Relaxed surfaces of SrGa2Mg2N4 (P4/m)

Miller indices refer to the conventional cell with roughly a = 8.3 Å, c = 3.4 Å. A slab's termination, or an adsorbate's site, needn't be the most stable one. Unless it was free, the lattice is the bulk crystal's, which may come from another functional.

A (130) slab (12 Ga, 12 Mg, 24 N and 6 Sr atoms), relaxed in r2SCAN:
54
Lattice="3.3306 0 0 0 26.3045 0 0 0 22.1857" pbc="T T F"
Ga 0 6.901 7.777
Mg 1.665 20.509 7.786
Ga 0 3.204 7.997
N 1.665 2.259 8.241
N 0 5.06 8.224
N 1.665 7.69 8.22
Mg 1.665 16.406 8.162
N 1.665 18.481 8.338
Mg 1.665 9.822 8.384
N 0 11.005 8.372
Sr 1.665 13.044 8.424
N 0 15.248 8.406
N 0 21.121 8.663
N 1.665 24.116 8.664
Sr 0 26.145 8.656
Ga 0 23.045 8.949
Ga 0 18.937 9.216
Mg 1.665 5.367 9.325
Ga 0 11.078 10.303
Ga 0 15.079 10.294
Mg 1.665 2.275 10.378
N 0 13.003 10.781
Mg 1.665 24.374 10.809
N 1.665 0.182 10.877
N 1.665 10.012 10.877
Sr 0 7.891 11.093
N 0 18.893 11.115
Sr 1.665 21.044 11.093
N 0 23.194 11.071
N 1.665 5.771 11.309
N 1.665 15.6 11.309
N 0 2.78 11.405
Mg 1.665 17.713 11.377
Mg 1.665 13.508 11.808
Ga 0 0.703 11.891
Ga 0 4.705 11.882
Mg 1.665 10.416 12.86
Ga 0 23.15 12.97
Ga 0 19.042 13.237
Sr 0 15.942 13.53
N 1.665 17.971 13.522
N 0 20.967 13.523
N 0 0.535 13.78
Sr 1.665 2.739 13.762
N 0 4.778 13.814
Mg 1.665 5.961 13.802
N 1.665 23.607 13.848
N 1.665 13.524 13.945
N 1.665 8.093 13.966
N 0 10.722 13.961
Mg 1.665 25.681 14.023
Ga 0 12.579 14.189
Ga 0 8.882 14.409
Mg 1.665 21.578 14.4

A (130) slab with H added as an adsorbate (24 Ga, 1 H, 24 Mg, 48 N and 12 Sr atoms), relaxed in r2SCAN with the first 58 atoms held:
109
Lattice="6.6611 0 0 0 26.3045 0 0 0 22.1857" pbc="T T F"
Ga 0 6.901 6.527
Ga 3.331 6.901 6.527
Mg 1.665 20.509 6.536
Mg 4.996 20.509 6.536
Ga 0 3.204 6.747
Ga 3.331 3.204 6.747
Mg 1.665 16.406 6.912
Mg 4.996 16.406 6.912
N 1.665 2.259 6.991
N 4.996 2.259 6.991
N 0 5.06 6.974
N 3.331 5.06 6.974
N 1.665 7.69 6.97
N 4.996 7.69 6.97
Mg 1.665 9.822 7.134
Mg 4.996 9.822 7.134
N 0 11.005 7.122
N 3.331 11.005 7.122
N 1.665 18.481 7.088
N 4.996 18.481 7.088
Sr 1.665 13.044 7.174
Sr 4.996 13.044 7.174
N 0 15.248 7.156
N 3.331 15.248 7.156
N 0 21.121 7.413
N 3.331 21.121 7.413
N 1.665 24.116 7.414
N 4.996 24.116 7.414
Sr 0 26.145 7.406
Sr 3.331 26.145 7.406
Ga 0 23.045 7.699
Ga 3.331 23.045 7.699
Ga 0 18.937 7.966
Ga 3.331 18.937 7.966
Mg 1.665 5.367 8.075
Mg 4.996 5.367 8.075
Ga 0 15.079 9.044
Ga 3.331 15.079 9.044
Mg 1.665 2.275 9.128
Mg 4.996 2.275 9.128
Ga 0 11.078 9.053
Ga 3.331 11.078 9.053
N 0 13.003 9.531
N 3.331 13.003 9.531
N 1.665 0.182 9.627
N 4.996 0.182 9.627
N 1.665 10.012 9.627
N 4.996 10.012 9.627
Mg 1.665 24.374 9.559
Mg 4.996 24.374 9.559
Sr 0 7.891 9.843
Sr 3.331 7.891 9.843
Sr 1.665 21.044 9.843
Sr 4.996 21.044 9.843
N 0 23.194 9.821
N 3.331 23.194 9.821
N 0 18.893 9.865
N 3.331 18.893 9.865
N 1.646 5.684 10.104
N 5.02 5.679 10.108
N 1.665 15.601 10.061
N 4.996 15.601 10.061
Mg 1.665 17.708 10.127
Mg 4.996 17.708 10.127
N 0.001 2.741 10.243
N 3.331 2.725 10.201
Ga 0 0.639 10.649
Ga 3.332 0.639 10.628
Ga 0.003 4.643 10.582
Ga 3.33 4.637 10.641
Mg 1.665 13.501 10.562
Mg 4.996 13.501 10.562
Mg 1.666 10.385 11.617
Mg 4.996 10.388 11.616
Ga 0 23.112 11.724
Ga 3.33 23.112 11.724
Ga 0 19.038 11.977
Ga 3.33 19.039 11.977
Sr 3.325 15.927 12.282
Sr 6.655 15.923 12.283
N 1.662 17.983 12.273
N 4.993 17.983 12.273
N -0.001 20.975 12.263
N 3.33 20.976 12.263
Sr 1.714 2.612 12.44
Sr 4.953 2.622 12.449
N 0 0.517 12.548
N 3.33 0.515 12.531
Mg 1.743 6.036 12.457
Mg 4.909 6.03 12.475
N 3.322 4.735 12.578
N 6.652 4.937 12.596
N 1.673 8.12 12.591
N 4.986 8.115 12.602
N 1.665 23.59 12.603
N 4.995 23.59 12.603
N 0 10.723 12.714
N 3.331 10.735 12.712
N 1.666 13.541 12.701
N 5 13.541 12.7
Mg 1.664 25.633 12.804
Mg 4.996 25.634 12.805
Ga 0.002 12.581 12.942
Ga 3.332 12.59 12.942
Ga 3.33 8.899 13.173
Ga 6.66 8.878 13.162
Mg 1.665 21.557 13.164
Mg 4.995 21.557 13.164
H 0.051 4.447 13.494

A (130) slab with H added as an adsorbate (24 Ga, 1 H, 24 Mg, 48 N and 12 Sr atoms), relaxed in r2SCAN with the first 58 atoms held:
109
Lattice="6.6611 0 0 0 26.3045 0 0 0 22.1857" pbc="T T F"
Ga 0 6.901 6.527
Ga 3.331 6.901 6.527
Mg 1.665 20.509 6.536
Mg 4.996 20.509 6.536
Ga 0 3.204 6.747
Ga 3.331 3.204 6.747
Mg 1.665 16.406 6.912
Mg 4.996 16.406 6.912
N 1.665 2.259 6.991
N 4.996 2.259 6.991
N 0 5.06 6.974
N 3.331 5.06 6.974
N 1.665 7.69 6.97
N 4.996 7.69 6.97
Mg 1.665 9.822 7.134
Mg 4.996 9.822 7.134
N 0 11.005 7.122
N 3.331 11.005 7.122
N 1.665 18.481 7.088
N 4.996 18.481 7.088
Sr 1.665 13.044 7.174
Sr 4.996 13.044 7.174
N 0 15.248 7.156
N 3.331 15.248 7.156
N 0 21.121 7.413
N 3.331 21.121 7.413
N 1.665 24.116 7.414
N 4.996 24.116 7.414
Sr 0 26.145 7.406
Sr 3.331 26.145 7.406
Ga 0 23.045 7.699
Ga 3.331 23.045 7.699
Ga 0 18.937 7.966
Ga 3.331 18.937 7.966
Mg 1.665 5.367 8.075
Mg 4.996 5.367 8.075
Ga 0 15.079 9.044
Ga 3.331 15.079 9.044
Mg 1.665 2.275 9.128
Mg 4.996 2.275 9.128
Ga 0 11.078 9.053
Ga 3.331 11.078 9.053
N 0 13.003 9.531
N 3.331 13.003 9.531
N 1.665 0.182 9.627
N 4.996 0.182 9.627
N 1.665 10.012 9.627
N 4.996 10.012 9.627
Mg 1.665 24.374 9.559
Mg 4.996 24.374 9.559
Sr 0 7.891 9.843
Sr 3.331 7.891 9.843
Sr 1.665 21.044 9.843
Sr 4.996 21.044 9.843
N 0 23.194 9.821
N 3.331 23.194 9.821
N 0 18.893 9.865
N 3.331 18.893 9.865
N 1.659 5.714 10.067
N 5.004 5.714 10.066
N 1.665 15.6 10.061
N 4.996 15.6 10.061
Mg 1.665 17.705 10.122
Mg 4.996 17.705 10.122
N 0 2.72 10.247
N 3.331 2.757 10.203
Ga 0 0.724 10.59
Ga 0.001 4.702 10.644
Ga 3.333 4.719 10.613
Mg 1.665 13.501 10.56
Mg 4.996 13.501 10.56
Ga 3.33 0.709 10.654
Mg 1.667 10.395 11.616
Mg 4.998 10.396 11.616
Ga 3.33 23.041 11.717
Ga 6.66 23.068 11.726
Ga -0.001 19.031 11.968
Ga 3.33 19.028 11.967
Sr 3.329 15.922 12.283
Sr 6.66 15.924 12.283
N 1.664 17.976 12.27
N 4.996 17.976 12.27
N 3.33 20.961 12.258
N 6.66 20.966 12.257
N 6.658 0.28 12.519
Sr 1.725 2.855 12.474
Sr 4.938 2.855 12.474
N 3.328 0.524 12.555
N 0.002 4.768 12.583
N 3.333 4.789 12.561
Mg 1.663 6.003 12.555
Mg 5.003 6.002 12.56
N 1.671 23.542 12.598
N 4.988 23.543 12.599
N 1.667 8.106 12.658
N 4.999 8.105 12.663
N 0.002 10.728 12.714
N 3.333 10.727 12.714
N 1.668 13.537 12.699
N 4.998 13.537 12.699
Mg 1.763 25.548 12.783
Mg 4.893 25.548 12.783
Ga 0.003 12.584 12.941
Ga 3.333 12.583 12.942
H 0.002 1.02 13.227
Ga 0.003 8.89 13.176
Ga 3.333 8.888 13.174
Mg 1.664 21.519 13.188
Mg 4.995 21.519 13.188

A (130) slab with H added as an adsorbate (24 Ga, 1 H, 24 Mg, 48 N and 12 Sr atoms, net moment 0.4 μB), relaxed in r2SCAN with the first 58 atoms held:
109
Lattice="6.6611 0 0 0 26.3045 0 0 0 22.1857" pbc="T T F"
Ga 0 6.901 6.527
Ga 3.331 6.901 6.527
Mg 1.665 20.509 6.536
Mg 4.996 20.509 6.536
Ga 0 3.204 6.747
Ga 3.331 3.204 6.747
Mg 1.665 16.406 6.912
Mg 4.996 16.406 6.912
N 1.665 2.259 6.991
N 4.996 2.259 6.991
N 0 5.06 6.974
N 3.331 5.06 6.974
N 1.665 7.69 6.97
N 4.996 7.69 6.97
Mg 1.665 9.822 7.134
Mg 4.996 9.822 7.134
N 0 11.005 7.122
N 3.331 11.005 7.122
N 1.665 18.481 7.088
N 4.996 18.481 7.088
Sr 1.665 13.044 7.174
Sr 4.996 13.044 7.174
N 0 15.248 7.156
N 3.331 15.248 7.156
N 0 21.121 7.413
N 3.331 21.121 7.413
N 1.665 24.116 7.414
N 4.996 24.116 7.414
Sr 0 26.145 7.406
Sr 3.331 26.145 7.406
Ga 0 23.045 7.699
Ga 3.331 23.045 7.699
Ga 0 18.937 7.966
Ga 3.331 18.937 7.966
Mg 1.665 5.367 8.075
Mg 4.996 5.367 8.075
Ga 0 15.079 9.044
Ga 3.331 15.079 9.044
Mg 1.665 2.275 9.128
Mg 4.996 2.275 9.128
Ga 0 11.078 9.053
Ga 3.331 11.078 9.053
N 0 13.003 9.531
N 3.331 13.003 9.531
N 1.665 0.182 9.627
N 4.996 0.182 9.627
N 1.665 10.012 9.627
N 4.996 10.012 9.627
Mg 1.665 24.374 9.559
Mg 4.996 24.374 9.559
Sr 0 7.891 9.843
Sr 3.331 7.891 9.843
Sr 1.665 21.044 9.843
Sr 4.996 21.044 9.843
N 0 23.194 9.821
N 3.331 23.194 9.821
N 0 18.893 9.865
N 3.331 18.893 9.865
N 1.665 15.599 10.037
N 4.996 15.599 10.037
N 1.665 5.709 10.051
N 4.997 5.709 10.051
Mg 1.665 17.705 10.144
Mg 4.996 17.705 10.144
N 0 2.753 10.166
N 3.331 2.754 10.168
Ga 0 0.7 10.639
Ga 3.33 0.699 10.64
Ga 0 4.672 10.609
Ga 3.331 4.675 10.612
Mg 1.665 13.474 10.573
Mg 4.997 13.474 10.573
Mg 1.623 10.271 11.654
Mg 5.038 10.271 11.654
Ga 0 23.132 11.722
Ga 3.33 23.132 11.722
Ga 0 19.029 11.996
Ga 3.33 19.028 11.996
Sr -0.001 15.881 12.308
Sr 3.33 15.879 12.31
N 1.665 17.969 12.278
N 4.996 17.969 12.278
N 0 20.967 12.27
N 3.33 20.967 12.27
N 1.65 8.152 12.449
N 5.012 8.153 12.447
N 0 0.539 12.535
N 3.33 0.539 12.535
Sr 1.666 2.729 12.519
Sr 4.996 2.729 12.518
N 0 4.787 12.545
N 3.331 4.796 12.548
Mg 1.66 6.053 12.465
Mg 5.002 6.054 12.464
N 1.665 23.602 12.597
N 4.996 23.602 12.597
N 0 10.728 12.714
N 3.331 10.707 12.664
N 1.669 13.554 12.691
N 4.991 13.555 12.691
Mg 1.665 25.666 12.78
Mg 4.996 25.666 12.78
Ga 3.33 12.548 12.918
Ga 6.66 12.554 12.939
Ga 3.331 8.819 13.033
Mg 1.665 21.567 13.155
Mg 4.996 21.567 13.154
Ga 0 8.886 13.413
H 6.659 8.613 14.949

A (130) slab (24 Ga, 24 Mg, 48 N and 12 Sr atoms), relaxed in HSE06+D4 with the first 58 atoms held:
108
Lattice="6.6611 0 0 0 26.3045 0 0 0 22.1857" pbc="T T F"
Ga 0 6.901 6.527
Ga 3.331 6.901 6.527
Mg 1.665 20.509 6.536
Mg 4.996 20.509 6.536
Ga 0 3.204 6.747
Ga 3.331 3.204 6.747
Mg 1.665 16.406 6.912
Mg 4.996 16.406 6.912
N 1.665 2.259 6.991
N 4.996 2.259 6.991
N 0 5.06 6.974
N 3.331 5.06 6.974
N 1.665 7.69 6.97
N 4.996 7.69 6.97
Mg 1.665 9.822 7.134
Mg 4.996 9.822 7.134
N 0 11.005 7.122
N 3.331 11.005 7.122
N 1.665 18.481 7.088
N 4.996 18.481 7.088
Sr 1.665 13.044 7.174
Sr 4.996 13.044 7.174
N 0 15.248 7.156
N 3.331 15.248 7.156
N 0 21.121 7.413
N 3.331 21.121 7.413
N 1.665 24.116 7.414
N 4.996 24.116 7.414
Sr 0 26.145 7.406
Sr 3.331 26.145 7.406
Ga 0 23.045 7.699
Ga 3.331 23.045 7.699
Ga 0 18.937 7.966
Ga 3.331 18.937 7.966
Mg 1.665 5.367 8.075
Mg 4.996 5.367 8.075
Ga 0 15.079 9.044
Ga 3.331 15.079 9.044
Mg 1.665 2.275 9.128
Mg 4.996 2.275 9.128
Ga 0 11.078 9.053
Ga 3.331 11.078 9.053
N 0 13.003 9.531
N 3.331 13.003 9.531
N 1.665 0.182 9.627
N 4.996 0.182 9.627
N 1.665 10.012 9.627
N 4.996 10.012 9.627
Mg 1.665 24.374 9.559
Mg 4.996 24.374 9.559
Sr 0 7.891 9.843
Sr 3.331 7.891 9.843
Sr 1.665 21.044 9.843
Sr 4.996 21.044 9.843
N 0 23.194 9.821
N 3.331 23.194 9.821
N 0 18.893 9.865
N 3.331 18.893 9.865
N 1.665 5.763 10.042
N 4.996 5.763 10.042
N 1.665 15.605 10.045
N 4.996 15.605 10.045
N 0 2.775 10.135
N 3.331 2.775 10.135
Mg 1.665 17.716 10.11
Mg 4.996 17.716 10.11
Mg 1.665 13.508 10.54
Mg 4.996 13.508 10.54
Ga 0 0.701 10.619
Ga 3.331 0.701 10.619
Ga 0 4.703 10.608
Ga 3.331 4.703 10.608
Mg 1.665 10.422 11.589
Mg 4.996 10.422 11.589
Ga 0 23.15 11.707
Ga 3.331 23.15 11.707
Ga 0 19.044 11.954
Ga 3.331 19.044 11.954
Sr 0 15.961 12.228
Sr 3.331 15.961 12.228
N 1.665 17.971 12.243
N 4.996 17.971 12.243
N 0 20.965 12.255
N 3.331 20.965 12.255
N 0 0.522 12.497
N 3.331 0.522 12.497
Sr 1.665 2.73 12.472
Sr 4.996 2.73 12.472
N 0 4.757 12.536
N 3.331 4.757 12.536
Mg 1.665 5.932 12.558
Mg 4.996 5.932 12.558
N 1.665 13.482 12.646
N 4.996 13.482 12.646
N 1.665 23.603 12.57
N 4.996 23.603 12.57
N 1.665 8.062 12.713
N 4.996 8.062 12.713
N 0 10.697 12.679
N 3.331 10.697 12.679
Mg 1.665 25.68 12.733
Mg 4.996 25.68 12.733
Ga 0 12.554 12.88
Ga 3.331 12.554 12.88
Ga 0 8.859 13.118
Ga 3.331 8.859 13.118
Mg 1.665 21.58 13.112
Mg 4.996 21.58 13.112

A (130) slab with H added as an adsorbate (24 Ga, 1 H, 24 Mg, 48 N and 12 Sr atoms), relaxed in HSE06+D4 with the first 58 atoms held:
109
Lattice="6.6611 0 0 0 26.3045 0 0 0 22.1857" pbc="T T F"
Ga 0 6.901 6.527
Ga 3.331 6.901 6.527
Mg 1.665 20.509 6.536
Mg 4.996 20.509 6.536
Ga 0 3.204 6.747
Ga 3.331 3.204 6.747
Mg 1.665 16.406 6.912
Mg 4.996 16.406 6.912
N 1.665 2.259 6.991
N 4.996 2.259 6.991
N 0 5.06 6.974
N 3.331 5.06 6.974
N 1.665 7.69 6.97
N 4.996 7.69 6.97
Mg 1.665 9.822 7.134
Mg 4.996 9.822 7.134
N 0 11.005 7.122
N 3.331 11.005 7.122
N 1.665 18.481 7.088
N 4.996 18.481 7.088
Sr 1.665 13.044 7.174
Sr 4.996 13.044 7.174
N 0 15.248 7.156
N 3.331 15.248 7.156
N 0 21.121 7.413
N 3.331 21.121 7.413
N 1.665 24.116 7.414
N 4.996 24.116 7.414
Sr 0 26.145 7.406
Sr 3.331 26.145 7.406
Ga 0 23.045 7.699
Ga 3.331 23.045 7.699
Ga 0 18.937 7.966
Ga 3.331 18.937 7.966
Mg 1.665 5.367 8.075
Mg 4.996 5.367 8.075
Ga 0 15.079 9.044
Ga 3.331 15.079 9.044
Mg 1.665 2.275 9.128
Mg 4.996 2.275 9.128
Ga 0 11.078 9.053
Ga 3.331 11.078 9.053
N 0 13.003 9.531
N 3.331 13.003 9.531
N 1.665 0.182 9.627
N 4.996 0.182 9.627
N 1.665 10.012 9.627
N 4.996 10.012 9.627
Mg 1.665 24.374 9.559
Mg 4.996 24.374 9.559
Sr 0 7.891 9.843
Sr 3.331 7.891 9.843
Sr 1.665 21.044 9.843
Sr 4.996 21.044 9.843
N 0 23.194 9.821
N 3.331 23.194 9.821
N 0 18.893 9.865
N 3.331 18.893 9.865
N 1.643 5.673 10.095
N 5.018 5.674 10.095
N 1.665 15.606 10.051
N 4.996 15.606 10.05
Mg 1.665 17.711 10.111
Mg 4.996 17.711 10.111
N 0 2.737 10.222
N 3.331 2.718 10.183
Mg 1.665 13.502 10.544
Mg 4.996 13.502 10.544
Ga 0 0.642 10.627
Ga 3.331 0.639 10.606
Ga 0 4.638 10.559
Ga 3.33 4.629 10.615
Mg 1.664 10.418 11.591
Mg 4.993 10.414 11.591
Ga 0.001 23.117 11.71
Ga 3.331 23.116 11.71
Ga 0 19.038 11.948
Ga 3.33 19.039 11.948
Sr 0 15.939 12.232
Sr 3.331 15.943 12.232
N 1.665 17.985 12.247
N 4.995 17.985 12.247
N 0 20.975 12.242
N 3.331 20.975 12.242
Sr 1.714 2.605 12.413
Sr 4.948 2.608 12.415
Mg 1.743 6.007 12.446
Mg 4.91 6.008 12.447
N 0 0.508 12.519
N 3.33 0.505 12.502
N 3.327 4.714 12.548
N 6.656 4.912 12.569
N 1.67 8.086 12.616
N 4.984 8.086 12.613
N 1.666 23.589 12.578
N 4.996 23.589 12.577
N 3.329 10.717 12.68
N 6.659 10.704 12.68
N 1.664 13.503 12.66
N 4.998 13.505 12.66
Mg 1.665 25.633 12.767
Mg 4.997 25.634 12.765
Ga 0 12.564 12.892
Ga 3.332 12.573 12.893
Ga 3.328 8.885 13.114
Ga 6.658 8.864 13.104
Mg 1.665 21.558 13.124
Mg 4.996 21.558 13.124
H 0.003 4.435 13.473

A (130) slab with H added as an adsorbate (24 Ga, 1 H, 24 Mg, 48 N and 12 Sr atoms, net moment 1 μB), relaxed in HSE06+D4 with the first 58 atoms held:
109
Lattice="6.6611 0 0 0 26.3045 0 0 0 22.1857" pbc="T T F"
Ga 0 6.901 6.527
Ga 3.331 6.901 6.527
Mg 1.665 20.509 6.536
Mg 4.996 20.509 6.536
Ga 0 3.204 6.747
Ga 3.331 3.204 6.747
Mg 1.665 16.406 6.912
Mg 4.996 16.406 6.912
N 1.665 2.259 6.991
N 4.996 2.259 6.991
N 0 5.06 6.974
N 3.331 5.06 6.974
N 1.665 7.69 6.97
N 4.996 7.69 6.97
Mg 1.665 9.822 7.134
Mg 4.996 9.822 7.134
N 0 11.005 7.122
N 3.331 11.005 7.122
N 1.665 18.481 7.088
N 4.996 18.481 7.088
Sr 1.665 13.044 7.174
Sr 4.996 13.044 7.174
N 0 15.248 7.156
N 3.331 15.248 7.156
N 0 21.121 7.413
N 3.331 21.121 7.413
N 1.665 24.116 7.414
N 4.996 24.116 7.414
Sr 0 26.145 7.406
Sr 3.331 26.145 7.406
Ga 0 23.045 7.699
Ga 3.331 23.045 7.699
Ga 0 18.937 7.966
Ga 3.331 18.937 7.966
Mg 1.665 5.367 8.075
Mg 4.996 5.367 8.075
Ga 0 15.079 9.044
Ga 3.331 15.079 9.044
Mg 1.665 2.275 9.128
Mg 4.996 2.275 9.128
Ga 0 11.078 9.053
Ga 3.331 11.078 9.053
N 0 13.003 9.531
N 3.331 13.003 9.531
N 1.665 0.182 9.627
N 4.996 0.182 9.627
N 1.665 10.012 9.627
N 4.996 10.012 9.627
Mg 1.665 24.374 9.559
Mg 4.996 24.374 9.559
Sr 0 7.891 9.843
Sr 3.331 7.891 9.843
Sr 1.665 21.044 9.843
Sr 4.996 21.044 9.843
N 0 23.194 9.821
N 3.331 23.194 9.821
N 0 18.893 9.865
N 3.331 18.893 9.865
N 1.665 15.605 10.047
N 4.996 15.605 10.047
N 1.643 5.662 10.088
N 5.019 5.662 10.088
Mg 1.665 17.71 10.113
Mg 4.996 17.71 10.113
N 0 2.734 10.224
N 3.331 2.716 10.183
Mg 1.665 13.496 10.543
Mg 4.996 13.496 10.543
Ga 0 0.642 10.627
Ga 3.331 0.64 10.606
Ga 0 4.633 10.558
Ga 3.33 4.625 10.612
Mg 1.65 10.381 11.596
Mg 5.01 10.381 11.596
Ga 0 23.115 11.71
Ga 3.331 23.114 11.71
Ga 0 19.035 11.949
Ga 3.331 19.035 11.949
Sr 0 15.926 12.233
Sr 3.331 15.929 12.232
N 1.665 17.98 12.246
N 4.996 17.981 12.246
N 0 20.974 12.241
N 3.331 20.974 12.241
Sr 1.714 2.611 12.412
Sr 4.947 2.612 12.413
Mg 1.749 6.022 12.421
Mg 4.914 6.021 12.42
N 0 0.51 12.52
N 3.33 0.51 12.503
N 3.331 4.724 12.543
N 1.675 8.101 12.538
N 4.986 8.101 12.539
N 0.001 4.929 12.56
N 1.666 23.59 12.576
N 4.995 23.59 12.576
N 0 10.705 12.684
N 3.33 10.715 12.663
N 1.664 13.51 12.656
N 4.996 13.509 12.656
Mg 1.665 25.635 12.765
Mg 4.996 25.635 12.765
Ga 0 12.559 12.882
Ga 3.33 12.566 12.882
Ga 3.33 8.871 13.037
Mg 1.665 21.557 13.123
Mg 4.996 21.557 13.123
Ga 0 8.861 13.19
H 0.002 4.456 13.464
